Relaxed surfaces of Ba4Ga2O7 (P21/c)

Miller indices refer to the conventional cell with roughly a = 17.7 Å, b = 10.7 Å, c = 7.3 Å, beta = 99.0°. A slab's termination, or an adsorbate's site, needn't be the most stable one. Unless it was free, the lattice is the bulk crystal's, which may come from another functional.

A (31-1) slab (72 Ba, 36 Ga and 126 O atoms), relaxed in r2SCAN with the first 88 atoms held:
234
Lattice="12.9355 0 0 2.1217 23.614 0 0 0 29.4496" pbc="T T F"
Ba 6.628 4.124 12.367
Ba 12.139 19.707 12.42
Ba 10.053 0.157 12.498
Ba 10.596 3.772 12.478
O 8.88 5.884 12.462
O 4.654 6.238 12.52
Ba 2.939 8.349 12.505
Ba 3.482 11.965 12.484
O 5.79 17.763 12.516
O 9.866 17.972 12.467
Ba 3.518 16.028 12.563
Ba 6.381 0.532 12.781
O 9.027 9.689 12.799
O 10.023 21.833 12.815
O 1.439 2.131 12.916
Ba 10.748 12.33 12.888
Ba 11.863 16.009 12.935
Ba 1.645 4.804 13.119
O 8.514 2.409 13.223
O 13.132 13.417 13.205
Ba 7.514 20.551 13.353
O 8.496 13.328 13.713
O 0.939 7.498 13.913
O 2.151 19.059 13.948
O 4.698 21.102 14.118
Ga 6.296 17.309 14.207
O 11.818 0.97 14.282
O 11.815 5.288 14.252
O 3.11 13.823 14.261
O 7.714 16.034 14.317
O 14.222 16.052 14.337
Ga 0.597 1.562 14.443
Ga 4.797 6.201 14.371
Ga 9.792 9.365 14.419
Ba 13.19 10.082 14.42
Ba 1.975 21.856 14.402
O 6.684 23.266 14.398
O 5.82 11.183 14.451
Ga 1.301 14.116 14.472
O 2.871 10.323 14.588
Ga 10.462 21.893 14.608
Ba 3.694 2.264 14.695
O 4.711 8.081 14.725
O 11.179 8.081 14.725
O 12.292 21.618 14.689
Ba 5.729 13.899 14.755
Ga 14.018 17.883 14.842
O 12.188 18.159 14.761
O 6.551 5.84 14.861
Ga 8.121 2.046 14.978
O 3.602 4.98 14.999
Ba 9.167 6.08 15.029
Ga 12.566 6.797 15.03
Ga 8.826 14.6 15.007
Ba 9.569 17.92 15.048
O 1.708 0.129 15.133
O 8.136 0.11 15.112
Ga 4.625 9.961 15.078
O 4.86 16.511 15.051
O 6.313 2.339 15.189
O 10.543 10.874 15.198
O 10.54 15.192 15.167
Ga 5.248 22.467 15.243
O 6.846 18.675 15.331
O 8.484 8.664 15.536
O 9.393 20.718 15.502
O 0.927 2.835 15.737
Ba 4.03 19.225 16.097
O 9.226 2.745 16.245
O 13.844 13.753 16.226
Ba 7.777 11.358 16.331
Ba 10.495 0.154 16.515
O 7.984 14.031 16.534
Ba 11.61 3.832 16.561
O 14.456 17.943 16.635
O 13.331 6.473 16.65
Ba 3.041 15.63 16.669
Ba 5.905 0.134 16.887
Ba 6.483 7.813 16.945
O 4.768 9.925 16.93
O 5.754 22.013 16.934
Ba 5.94 4.197 16.966
O 13.478 10.278 16.987
Ba 11.762 12.39 16.972
Ba 12.305 16.005 16.951
Ba 12.341 20.069 17.03
O 14.613 21.804 16.983
Ba 2.794 12.038 17.082
O 8.71 2.028 8.148
O 14.128 18.202 8.232
Ba 7.278 4.222 8.29
O 1.761 5.803 8.308
O 9.922 14.023 8.254
Ba 3.304 19.819 8.25
Ba 10.634 0.262 8.422
Ba 12.494 19.922 8.363
Ba 1.576 8.219 8.503
Ba 7.559 12.761 8.486
O 14.562 21.723 8.508
O 7.81 21.818 8.541
Ba 2.98 11.756 8.723
O 4.019 9.48 8.833
Ba 10.874 16.294 9.001
Ba 5.4 0.634 9.055
O 12.452 9.189 9.448
O 7.256 10.191 9.367
O 5.246 3.495 9.489
O 6.305 14.841 9.535
O 5.239 20.234 9.733
Ga 5.494 10.041 9.801
O 5.196 12.046 9.821
Ga 10.456 13.244 9.799
O 3.018 1.341 9.919
O 11.943 12.151 9.907
O 8.675 17.016 9.886
Ba 6.103 17.599 9.949
Ga 6.857 21.055 9.897
Ga 8.919 2.149 9.983
Ga 1.259 5.37 9.972
Ba 4.412 6.12 9.951
O 9.921 7.099 10.007
Ba 9.698 9.597 9.992
Ga 14.497 17.827 10.017
O 10.8 19.196 9.963
O 6.949 6.094 10.149
O 3.384 17.763 10.284
Ba 9.823 21.726 10.261
O 12.458 22.067 10.347
O 10.724 1.698 10.435
O 8.696 3.943 10.418
Ga 5.052 13.864 10.408
O 3.216 13.996 10.443
Ga 14.27 21.593 10.355
Ba 0.566 2.218 10.504
Ga 12.831 10.596 10.546
O 7.835 0.779 10.584
Ga 3.856 2.86 10.574
Ga 8.72 5.946 10.635
O 8.994 12.454 10.601
O 14.185 19.704 10.63
O 2.591 4.196 10.723
O 1.659 11.164 10.691
Ba 13.648 13.952 10.712
Ga 9.294 18.474 10.802
O 7.926 19.744 10.82
O 12.78 4.631 10.911
O 1.652 6.982 10.855
O 13.408 16.654 10.868
O 10.894 14.647 10.984
O 7.054 22.417 11.194
O 5.242 9.602 11.587
Ba 11.951 7.391 11.707
Ba 8.103 15.132 11.685
O 2.393 22.285 11.651
Ba 3.769 19.724 12.042
O 12.053 10.111 12.131
Ba 4.854 23.425 12.053
O 4.636 2.338 12.163
Ba 7.166 11.512 12.189
O 5.545 13.893 12.196
Ba 6.942 7.95 12.751
Ba 2.481 8.212 16.699
O 3.878 2.27 17.254
Ba 2.257 4.651 17.261
O 10.304 6.052 17.319
O 4.787 13.824 17.287
Ba 6.689 16.352 17.397
Ba 7.775 20.053 17.408
Ba 10.406 8.771 17.743
Ba 1.319 1.03 17.764
O 9.151 17.491 17.798
O 4.18 6.561 17.863
O 4.49 17.359 18.256
O 11.464 1.515 18.466
O 9.578 11.531 18.539
O 7.77 9.18 18.595
O 3.618 20.032 18.63
Ga 2.25 21.302 18.647
O 11.071 23.122 18.581
Ba 8.71 2.21 18.737
O 6.831 11.966 18.727
O 0.429 3.708 18.849
O 7.764 4.998 18.759
Ga 13.638 10.216 18.815
O 10.294 20.072 18.82
Ga 9.526 5.566 18.904
Ga 5.566 13.303 18.876
Ba 8.856 13.944 18.945
O 1.587 15.383 18.865
O 6.206 2.166 19.007
Ga 4.37 2.298 19.042
O 13.662 12.219 19.031
O 11.634 14.464 19.015
O 12.022 17.71 19.103
Ga 10.21 18.183 19.094
Ba 1.721 18.05 19.189
O 8.16 22.013 19.165
O 2.473 10.068 19.301
O 12.436 9.063 19.443
Ga 9.982 21.949 19.433
O 10.415 4.011 19.543
Ba 12.66 6.565 19.458
Ba 5.01 10.043 19.499
Ga 8.164 10.792 19.477
Ga 13.439 14.013 19.466
O 6.405 14.821 19.531
O 13.679 20.581 19.487
Ba 5.441 22.177 19.5
O 4.226 4.117 19.629
Ga 3.929 6.121 19.649
Ga 4.687 18.721 19.553
O 2.869 22.76 19.564
Ga 11.902 2.918 19.651
O 6.305 19.543 19.716
O 3.117 1.321 19.914
O 9.906 6.973 20.002
O 4.176 12.668 19.96
O 2.166 5.971 20.083
Ba 4.022 15.528 20.395
Ba 13.606 23.482 20.449
O 5.403 6.683 20.617
Ba 6.443 4.407 20.726
Ba 7.846 7.943 20.947
O 3.734 17.958 20.908
O 9.918 18.053 20.942
Ba 1.863 3.402 20.964
Ba 11.724 15.901 21.027
O 7.662 10.359 21.141
Ba 11.985 19.854 21.087
O 12.436 2.14 21.196
Ba 2.144 11.941 21.159
Ba 8.24 19.957 21.199
O 10.352 21.574 21.218
O 13.647 14.134 21.302

A (011) slab (48 Ba, 24 Ga and 84 O atoms), relaxed in r2SCAN with the first 58 atoms held:
156
Lattice="12.9355 0 0 1.5228 17.6547 0 0 0 27.6034" pbc="T T F"
Ga 5.081 1.068 11.59
Ga 6.232 12.864 11.657
Ba 2.442 4.199 11.834
O 5.295 17.418 11.785
Ba 3.194 10.374 11.937
Ba 8.479 1.534 12.135
Ba 3.295 15.795 12.056
Ba 11.54 10.079 12.164
Ba 11.706 4.229 12.303
Ba 12.263 16.107 12.251
O 11.096 1.563 12.427
Ga 13.419 7.053 12.356
Ga 13.756 12.773 12.373
Ba 9.329 13.129 12.354
Ga 12.85 0.956 12.471
Ba 8.97 6.92 12.518
O 11.589 7.293 12.512
O 1.552 8.497 12.666
O 11.948 12.804 12.733
Ba 6.037 4.16 12.844
O 1.109 2.227 12.99
O 5.832 1.459 13.242
O 6.248 7.196 13.275
Ba 7.28 15.979 13.256
Ba 6.915 9.92 13.412
O 6.562 12.71 13.465
O 0.922 5.731 13.569
O 1.58 17.181 13.649
O 1.926 12.267 13.728
O 8.42 4.627 13.875
O 9.424 11.163 14.035
O 10.289 17.367 13.955
O 3.785 4.183 14.138
Ba 3.431 6.974 14.191
Ba 3.066 0.914 14.347
O 4.099 9.697 14.328
O 4.514 15.435 14.361
O 9.237 14.667 14.613
Ba 4.309 12.733 14.759
O 11.334 4.09 14.871
O 8.794 8.397 14.937
O 11.693 9.6 15.091
Ba 1.376 9.973 15.085
Ga 10.432 15.938 15.132
Ba 1.018 3.764 15.25
Ga 9.525 4.12 15.23
Ga 9.863 9.841 15.247
O 12.186 15.331 15.177
Ba 11.575 12.664 15.3
Ba 11.018 0.786 15.352
Ba 11.742 6.815 15.439
Ba 7.051 1.099 15.548
Ba 1.867 15.36 15.469
Ba 7.152 6.519 15.667
Ba 7.904 12.694 15.769
O 6.574 17.13 15.818
Ga 4.115 4.029 15.946
Ga 5.265 15.826 16.013
O 0.253 0.555 8.081
O 13.143 6.095 8.072
O 7.469 4.518 8.27
O 13.633 12.04 8.319
O 7.736 10.326 8.448
O 8.372 16.123 8.444
Ba 7.047 1.833 8.692
Ba 7.667 7.831 8.848
Ba 8.502 13.646 8.875
O 13.582 15.339 8.884
Ga 1.824 16.667 9.037
O 2.543 4.383 9.082
Ga 0.746 4.801 9.172
Ba 2.154 7.594 9.246
Ba 5.316 10.741 9.183
Ba 2.546 13.498 9.244
Ba 11.276 1.564 9.271
Ba 4.989 4.648 9.274
O 2.833 10.129 9.288
O 3.537 15.992 9.322
Ga 1.01 10.607 9.359
Ba 1.99 1.648 9.483
Ba 11.417 7.174 9.501
Ba 6.019 16.269 9.529
O 13.006 9.064 9.61
Ba 12.095 13.473 9.637
O 8.929 0.499 9.701
Ga 9.382 16.65 9.892
O 12.967 3.326 9.983
Ga 8.164 4.705 9.96
Ga 8.651 10.58 10.035
O 9.937 11.891 10.089
O 4.572 2.284 10.319
O 5.545 8.592 10.423
O 9.808 5.23 10.497
O 7.335 3.246 10.735
O 7.036 6.125 10.679
O 9.168 8.922 10.681
O 10.133 15.176 10.673
O 0.11 0.058 10.815
O 0.701 6.041 10.786
O 7.027 14.363 10.934
O 7.999 17.598 10.899
O 4.552 12.583 10.983
O 7.262 11.368 11.094
O 13.829 11.403 11.109
O 4.235 5.988 11.467
Ga 5.667 7.133 11.514
O 14.158 14.346 11.548
O 9.123 2.547 16.056
Ga 4.679 9.761 16.09
O 6.112 10.906 16.136
O 3.084 5.526 16.51
O 9.452 5.491 16.495
O 5.794 4.311 16.621
O 3.319 2.531 16.669
O 3.87 16.95 16.704
O 9.645 10.852 16.817
O 10.236 16.835 16.789
O 0.213 1.718 16.93
O 1.178 7.972 16.922
O 3.31 10.769 16.925
O 3.011 13.648 16.868
O 13.474 11.664 17.107
O 4.801 8.301 17.18
O 5.774 14.61 17.285
O 13.344 5.002 17.514
Ga 1.695 6.314 17.569
Ga 2.182 12.189 17.643
O 10.314 13.568 17.62
Ga 0.964 0.244 17.711
O 1.417 16.395 17.902
Ba 11.187 3.421 17.966
O 10.275 7.83 17.993
Ba 4.327 0.624 18.074
Ba 11.864 9.72 18.103
Ba 8.356 15.245 18.121
Ga 9.336 6.287 18.244
O 6.809 0.902 18.281
O 7.513 6.764 18.316
Ba 5.357 12.246 18.329
Ba 12.005 15.33 18.333
Ba 7.8 3.395 18.36
Ba 5.03 6.153 18.421
Ba 8.192 9.3 18.357
Ga 9.6 12.093 18.432
O 7.804 12.511 18.521
Ga 8.522 0.227 18.566
O 9.7 1.555 18.719
Ba 1.844 3.247 18.728
Ba 2.68 9.063 18.755
Ba 3.299 15.06 18.912
O 1.974 0.77 19.16
O 2.611 6.568 19.156
O 9.649 4.853 19.285
O 2.877 12.376 19.333
O 10.138 10.799 19.531
O 10.093 16.339 19.522

A (101) slab (48 Ba, 24 Ga and 84 O atoms), relaxed in r2SCAN with the first 71 atoms held:
156
Lattice="10.6834 0 0 0 20.1642 0 0 0 30.1085" pbc="T T F"
Ba 6.241 19.519 12.243
Ba 0.899 2.452 12.277
Ga 4.554 2.165 12.384
O 10.001 9.396 12.408
Ba 8.395 15.949 12.565
O 3.676 0.551 12.653
O 3.367 3.507 12.711
O 5.317 7.755 12.707
O 7.054 10.712 12.929
O 7.235 13.682 13.031
O 0.655 5.7 13.074
Ga 6.101 12.237 13.225
O 0.368 16.847 13.202
Ba 2.291 18.593 13.191
Ba 9.568 12.03 13.28
Ga 0.64 15.048 13.436
O 6.07 2.243 13.452
Ba 7.869 8.322 13.545
Ba 4.858 15.279 13.56
O 2.346 14.492 13.741
O 0 0 13.843
O 8.337 5.672 13.945
Ba 5.825 4.885 14.127
Ba 2.815 11.842 14.142
O 4.613 17.922 14.235
Ga 10.043 5.116 14.25
Ba 1.116 8.134 14.407
Ba 8.393 1.571 14.496
O 10.316 3.318 14.485
Ga 4.583 7.927 14.462
O 10.028 14.464 14.613
O 3.448 6.483 14.656
O 3.629 9.452 14.758
O 5.366 12.41 14.98
O 7.316 16.658 14.976
O 7.008 19.614 15.034
Ba 2.288 4.215 15.122
O 0.682 10.768 15.279
Ga 6.129 17.999 15.302
Ba 4.443 0.645 15.444
Ba 9.784 17.712 15.41
Ga 0.788 0.358 15.552
O 6.024 7.589 15.575
Ba 7.63 14.142 15.733
O 1.666 18.907 15.82
O 1.975 1.699 15.878
O 0.025 5.947 15.874
O 8.971 8.905 16.096
O 4.687 3.893 16.241
O 8.79 11.874 16.198
Ba 6.458 10.222 16.447
Ga 9.924 10.43 16.392
O 4.974 15.039 16.369
Ba 3.051 16.785 16.358
O 9.955 0.435 16.62
Ga 4.702 13.241 16.604
Ba 8.156 6.515 16.712
Ba 0.483 13.472 16.727
O 2.995 12.685 16.909
O 5.342 18.357 17.011
O 7.688 3.864 17.113
Ba 10.2 3.078 17.294
Ba 2.527 10.035 17.309
Ga 5.982 3.309 17.418
O 0.729 16.114 17.402
Ga 0.759 6.119 17.629
Ba 4.226 6.327 17.574
O 5.71 1.51 17.652
Ba 7.632 19.928 17.663
O 1.894 4.675 17.823
O 5.997 12.656 17.78
O 4.883 1.272 7.909
Ga 6.571 1.087 8.399
O 7.725 19.885 8.537
O 7.49 2.611 8.77
Ba 4.542 3.633 8.82
O 1.827 2.349 9.137
Ba 7.134 17.463 9.111
Ba 9.746 1.202 9.183
O 5.019 15.581 9.181
O 0.666 14.507 9.259
Ga 1.119 3.941 9.413
O 2.054 5.425 9.538
Ba 3.344 0.23 9.752
O 5.804 8.76 10.003
O 8.649 15.419 10.001
Ga 9.855 13.966 10.119
O 4.988 18.525 10.169
O 10.226 3.892 10.297
O 8.895 12.4 10.275
Ba 6.511 13.931 10.262
Ba 8.033 10.056 10.371
Ba 0.432 16.925 10.431
Ga 4.526 16.753 10.509
O 5.206 2.07 10.667
O 5.643 5.497 10.74
Ga 6.26 7.203 10.85
Ba 2.479 13.861 10.75
Ba 10.405 6.53 10.881
O 0.647 19.754 10.917
Ba 7.543 3.462 11.069
O 8.065 7.413 11.095
O 2.862 16.523 11.249
Ba 4.245 9.864 11.513
O 6.015 16.335 11.639
O 1.918 8.326 11.665
Ga 0.912 9.801 11.702
Ba 3.235 5.986 11.763
O 1.71 11.356 11.762
O 8.687 18.472 11.823
O 9.042 1.317 11.855
O 10.634 14.198 11.908
O 4.689 12.454 12.06
Ga 9.882 19.812 12.08
O 1.635 7.687 18.075
O 10.664 10.687 18.147
O 8.736 14.768 18.145
Ba 3.093 2.344 18.206
Ba 6.361 16.232 18.199
O 8.886 17.74 18.192
Ga 9.86 16.193 18.456
Ba 0.89 19.261 18.512
O 4.667 9.006 18.796
O 10.068 5.846 18.857
O 5.311 4.198 18.957
Ba 8.667 12.401 18.982
O 3.783 16.929 19.035
Ga 4.566 18.614 18.991
O 0.743 1.79 19.219
O 7.161 7.089 19.179
Ba 9.663 8.497 19.277
Ga 6.322 8.608 19.34
O 3.404 19.977 19.393
O 7.233 10.149 19.489
O 8.304 1.882 19.734
O 2.729 10.913 19.804
Ba 4.974 11.647 19.776
O 0.433 12.958 19.834
Ba 1.849 15.247 19.809
O 6.225 18.758 19.821
Ga 0.914 11.216 19.924
Ba 7.796 4.563 20.017
O 10.495 16.491 20.189
Ba 5.843 1.435 20.399
Ga 9.953 1.556 20.43
Ba 1.227 4.481 20.529
Ba 2.636 8.297 20.523
Ga 4.537 4.383 20.741
O 3.523 5.919 20.663
O 3.337 2.916 20.812
Ba 8.671 18.147 20.829
O 10.305 19.912 20.813
O 0.405 9.718 20.851
Ba 1.972 0.978 21.578
O 6.027 3.828 21.601
O 0.027 2.613 21.741

A (321) slab (96 Ba, 48 Ga and 168 O atoms), relaxed in r2SCAN with the first 122 atoms held:
312
Lattice="18.0806 0 0 1.7504 22.7523 0 0 0 29.351" pbc="T T F"
Ba 7.066 0.192 12.059
O 6.694 8.817 12.099
O 8.664 13.735 12.238
Ga 1.925 8.196 12.329
Ba 1.984 11.69 12.343
Ba 2.649 15.723 12.319
Ga 13.502 0.572 12.432
Ba 13.53 3.852 12.41
Ba 1.31 4.326 12.362
Ba 7.758 11.304 12.395
Ga 8.503 15.547 12.358
O 11.301 18.955 12.354
Ba 14.295 19.274 12.401
O 16.526 4.273 12.529
O 4.952 11.736 12.453
O 15.646 21.548 12.496
O 13.747 16.763 12.706
Ba 8.751 18.807 12.825
O 0.903 1.827 12.907
O 6.544 5.813 12.937
Ga 0.589 0.008 13.112
Ga 13.704 14.953 13.074
O 9.11 1.265 13.234
Ga 7.266 7.479 13.193
O 15.828 9.316 13.152
O 6.908 16.167 13.207
O 4.266 17.728 13.197
O 16.625 18.254 13.2
O 11.982 1.376 13.276
O 14.854 1.486 13.318
O 3.682 3.648 13.283
O 0.726 9.336 13.345
O 10.244 11.063 13.264
O 15.471 14.44 13.287
O 3.952 21.855 13.269
Ga 5.296 2.743 13.439
O 9.09 7.249 13.352
O 3.369 7.776 13.355
O 9.887 16.187 13.4
Ga 18.449 18.024 13.359
Ga 12.011 10.55 13.478
O 4.981 0.924 13.645
O 19.171 19.69 13.615
Ba 16.964 6.696 13.727
O 11.968 8.741 13.845
O 9.189 21.23 14.022
Ga 10.463 2.179 14.12
O 10.069 3.956 14.056
O 2.683 13.767 14.099
Ba 12.185 21.651 14.142
Ba 11.42 6.229 14.151
O 14.414 6.548 14.197
Ba 4.986 9.78 14.233
Ga 17.212 9.957 14.194
Ba 5.65 13.813 14.208
Ba 17.957 14.199 14.156
Ga 5.71 17.308 14.223
Ba 6.324 21.177 14.189
O 17.051 11.768 14.314
Ba 16.898 2.559 14.493
Ba 10.43 13.587 14.481
O 19.021 16.686 14.453
Ba 11.805 17.505 14.534
Ba 17.221 21.202 14.684
O 6.305 3.297 14.85
Ba 4.411 5.819 14.785
O 12.977 11.38 14.783
O 12.977 14.817 14.835
O 6.754 18.693 14.817
O 0 0 14.934
O 6.854 7.936 15.034
O 13.526 19.455 15.019
O 13.077 4.059 15.052
O 6.854 11.372 15.086
Ba 15.42 16.933 15.084
Ba 2.61 1.55 15.185
Ba 8.026 5.247 15.335
O 0.81 6.066 15.416
Ba 9.401 9.166 15.388
Ba 2.933 20.193 15.376
Ga 14.121 5.445 15.646
O 2.78 10.984 15.555
Ba 14.845 12.972 15.636
Ba 7.646 1.101 15.727
Ba 13.507 1.575 15.679
Ba 1.874 8.553 15.713
Ba 14.181 8.939 15.66
Ga 2.619 12.796 15.675
O 5.417 16.204 15.672
Ba 8.411 16.523 15.718
Ga 9.368 20.573 15.749
O 10.642 1.522 15.847
O 17.148 8.985 15.77
O 9.762 18.797 15.813
O 7.863 14.012 16.023
Ba 2.867 16.056 16.142
O 14.85 21.828 16.224
O 0.66 3.062 16.254
Ga 7.82 12.202 16.391
Ga 14.535 20.009 16.43
Ga 1.382 4.728 16.51
O 9.944 6.565 16.469
O 19.105 13.416 16.524
O 16.462 14.976 16.514
O 10.741 15.503 16.517
O 15.879 0.897 16.6
O 4.36 8.312 16.581
O 9.587 11.689 16.605
O 16.149 19.104 16.586
O 4.977 21.266 16.551
O 7.849 21.377 16.593
O 10.721 21.487 16.635
O 3.206 4.498 16.669
O 15.565 5.025 16.672
O 12.923 6.585 16.662
O 4.003 13.436 16.717
Ga 12.565 15.273 16.676
Ga 6.127 7.799 16.795
Ga 19.242 22.745 16.756
O 13.287 16.939 16.932
O 18.928 20.926 16.962
O 6.084 5.99 17.163
Ba 3.642 0.284 7.793
O 7.196 16.305 8.329
O 7.076 21.066 8.347
O 18.488 8.631 8.395
Ba 15.967 11.422 8.385
O 18.436 12.865 8.436
O 6.832 9.289 8.511
Ba 9.149 22.298 8.53
O 12.302 5.431 8.617
Ba 1.688 10.702 8.634
O 1.403 1.515 8.651
Ba 7.13 6.727 8.676
Ba 14.08 7.087 8.723
Ba 12.97 3.111 8.793
Ba 13.375 14.235 8.774
Ba 8.198 18.383 8.847
Ba 2.2 14.613 8.871
O 13.283 11.761 9.005
O 18.521 16.437 8.978
Ba 1.893 21.859 8.977
O 5.343 1.377 9.089
Ba 1.993 6.88 9.182
Ba 8.405 14.445 9.157
O 14.184 16.544 9.211
Ga 1.185 3.123 9.334
Ga 7.538 10.703 9.253
O 10.952 14.561 9.271
O 4.614 7.041 9.411
Ga 13.977 18.269 9.376
Ba 15.111 21.732 9.429
O 17.449 22.21 9.36
O 6.715 4.341 9.514
O 12.321 18.928 9.602
O 1.655 19.475 9.606
O 12.329 8.642 9.66
O 4.52 21.625 9.686
Ga 6.529 2.563 9.838
O 15.004 9.584 9.819
Ga 1.504 17.653 9.792
O 8.107 1.583 9.934
O 17.704 3.796 9.931
Ga 13.241 10.185 9.885
O 3.371 12.107 9.941
O 6.497 12.058 9.934
O 15.946 13.544 9.935
O 15.37 19.248 9.929
O 2.477 4.145 10.006
O 9.495 6.198 10.037
O 3.17 16.895 10.031
Ga 6.206 20.788 9.981
O 14.855 3.79 10.096
Ga 11.208 5.45 10.116
O 9.105 10.788 10.075
Ga 17.753 13.086 10.156
O 9.85 20.666 10.251
Ba 4.837 9.337 10.385
Ba 5.7 16.529 10.449
O 6.178 19.016 10.395
O 11.152 3.608 10.54
Ba 16.568 16.143 10.641
O 13.29 1.197 10.705
Ga 16.27 4.78 10.739
O 15.812 6.536 10.672
Ba 17.326 8.753 10.66
O 17.653 11.31 10.677
Ba 16.2 1.502 10.81
O 2.278 9.207 10.845
Ba 11.013 12.457 10.79
Ga 4.875 12.657 10.836
Ba 10.465 1.194 10.942
O 8.699 16.608 10.855
Ga 11.468 20.092 10.875
Ba 4.753 5.114 11.024
Ba 11.476 16.437 10.964
Ba 10.195 8.451 11.123
Ba 17.768 20.15 11.172
Ba 3.386 0.882 11.397
O 18.755 14.056 11.364
O 4.757 14.38 11.377
O 12.665 21.4 11.397
Ba 3.6 19.574 11.457
O 6.74 21.604 11.543
O 12.077 6.138 11.63
O 18.863 17.566 11.598
O 6.057 2.727 11.724
Ba 8.55 4.372 11.65
O 19.438 22.191 11.694
O 0.9 6.772 11.788
O 12.868 10.639 11.762
O 12.627 14.062 11.933
Ba 13.877 8.003 12.037
Ba 15.246 11.947 12.05
Ba 10.856 3.86 16.862
Ba 18.486 18.334 16.94
Ba 5.546 3.38 17.264
O 8.225 3.479 17.328
Ba 12.034 11.425 17.315
Ba 17.204 7.067 17.408
Ba 6.019 18.743 17.37
Ga 6.354 22.088 17.444
Ga 11.357 7.099 17.516
O 14.728 10.908 17.457
Ga 17.95 14.601 17.48
O 4.231 1.123 17.61
O 3.165 18.567 17.616
Ba 4.722 10.853 17.669
Ba 17.819 11.178 17.667
Ba 5.983 14.709 17.691
Ba 11.438 18.396 17.734
O 13.072 13.879 17.768
O 11.198 8.889 17.87
Ba 16.64 2.837 18.045
O 18.923 16.065 18.042
Ba 12.711 22.7 17.972
O 6.963 8.694 18.149
O 6.971 12.202 18.12
O 0.37 0.694 18.155
O 13.806 19.955 18.213
O 1.041 5.304 18.369
O 7.646 16.819 18.439
Ba 9.648 14.275 18.617
Ba 16.701 21.532 18.556
Ba 2.195 2.52 18.73
Ba 3.897 6.374 18.732
Ba 15.178 17.639 18.712
O 2.25 11.104 18.808
Ga 8.385 2.586 18.94
Ba 8.356 6.515 18.915
Ba 3.495 21.329 18.916
O 7.258 1.153 18.958
Ba 14.175 5.812 19.002
O 18.732 8.647 18.987
Ba 8.769 10.425 19.048
Ba 2.568 13.655 19.05
O 3.9 15.974 19.035
Ba 9.345 21.363 18.977
O 10.212 2.412 19.116
Ga 14.732 10.128 19.113
O 17.746 13.704 19.093
O 11.399 6.096 19.16
O 6.502 21.381 19.187
O 14.821 8.279 19.271
Ga 3.388 17.711 19.257
O 13.024 0.311 19.444
Ga 2.218 9.438 19.407
Ba 15.175 13.396 19.5
O 17.428 18.804 19.525
Ga 8.846 17.452 19.612
O 10.476 16.724 19.683
O 10.674 12.078 19.761
O 15.685 1.347 19.948
Ga 13.941 1.739 19.916
O 13.36 3.434 19.947
O 4.76 3.576 19.925
Ga 18.123 4.976 19.866
O 16.283 10.753 19.898
Ga 13.07 19.984 19.932
O 11.68 21.028 19.873
O 16.759 6.074 20.04
O 3.688 8.641 19.972
O 13.17 10.719 20.027
Ga 6.599 12.674 20.045
O 4.891 13.372 20.046
O 4.892 18.503 20.049
O 7.543 14.254 20.204
Ba 4.88 1.023 20.321
O 7.923 3.874 20.315
O 8.436 19.043 20.306
Ga 18.961 19.351 20.253
O 18.324 3.306 20.366
Ga 6.22 4.476 20.425
Ba 11.476 8.572 20.384
O 15.395 15.767 20.378
Ba 17.911 16.053 20.406
O 2.413 0.558 20.471
O 6.03 6.224 20.485
O 9.066 8.283 20.516
Ga 12.254 12.232 20.518
O 1.959 17.92 20.471
O 19.381 21.037 20.496
Ba 10.991 3.984 20.671
O 13.549 18.479 20.667
Ba 16.911 8.591 20.804
O 6.898 11.068 20.764
Ba 5.645 15.689 20.847
Ba 17.95 0.792 21.026
Ba 6.248 8.752 20.965
Ba 12.894 16.054 21.077
Ba 6.339 19.92 21.153
O 13.08 13.554 21.297
